Relaxed point defects in Ca6CrFeN6 (P-6)

Each is one defect in a periodic cell, named by the atoms that it adds and removes. Nearby atoms may have rearranged, and its site needn't be the most stable one. Unless it was free, the lattice is the bulk crystal's, which may come from another functional.

One interstitial He atom (Ca24Cr4Fe4HeN24), relaxed in r2SCAN with the lattice free:
57
Lattice="-14.4634 0.0117 0 -10.8425 -6.2611 4.9561 21.685 12.5226 0.0004" pbc="T T T"
Ca -9.527 0.536 0.014
Ca -2.292 0.516 0.012
Ca -5.617 1.706 0.012
Ca 1.619 1.702 0.011
N -7.935 2.594 0.014
N -0.697 2.595 0.016
Ca -2.914 3.951 0.009
Ca 4.296 3.984 0.012
Cr -7.236 4.162 0.014
Cr 0.008 4.162 0.016
N -5.531 4.343 0.01
N 1.715 4.346 0.014
N -1.004 5.545 0.012
N 6.221 5.543 0.013
Ca 1.314 6.796 0.014
Ca 8.503 6.787 0.007
Ca 5.22 7.969 0.016
Ca 12.484 8 0.009
N 2.908 8.86 0.014
N 10.147 8.862 0.011
Ca 15.144 10.248 0.016
Ca 7.91 10.253 0.011
Cr 3.61 10.427 0.015
Cr 10.845 10.428 0.017
N 5.318 10.604 0.017
N 12.555 10.606 0.015
N 9.834 11.814 0.017
N 17.066 11.806 0.014
He -3.621 6.253 0.645
N -13.754 -2.469 2.496
N -6.524 -2.469 2.491
Ca -16.071 -1.781 2.491
Ca -8.832 -1.766 2.494
Ca -12.113 -0.522 2.491
Ca -4.893 -0.529 2.49
N -9.716 0.61 2.491
N -2.471 0.601 2.493
N -5.46 1.824 2.493
N 1.768 1.811 2.495
Fe -10.853 2.084 2.492
Fe -3.615 2.075 2.49
Ca -7.961 2.273 2.492
Ca -0.723 2.271 2.492
N -2.921 3.803 2.487
N 4.319 3.789 2.492
Ca -5.241 4.468 2.499
Ca 2.011 4.495 2.491
Ca -1.254 5.737 2.501
Ca 5.948 5.73 2.493
N 1.127 6.869 2.494
N 8.381 6.863 2.488
N 5.382 8.08 2.49
N 12.603 8.06 2.49
Fe -0.014 8.345 2.491
Fe 7.227 8.33 2.49
Ca 2.88 8.537 2.493
Ca 10.113 8.546 2.499
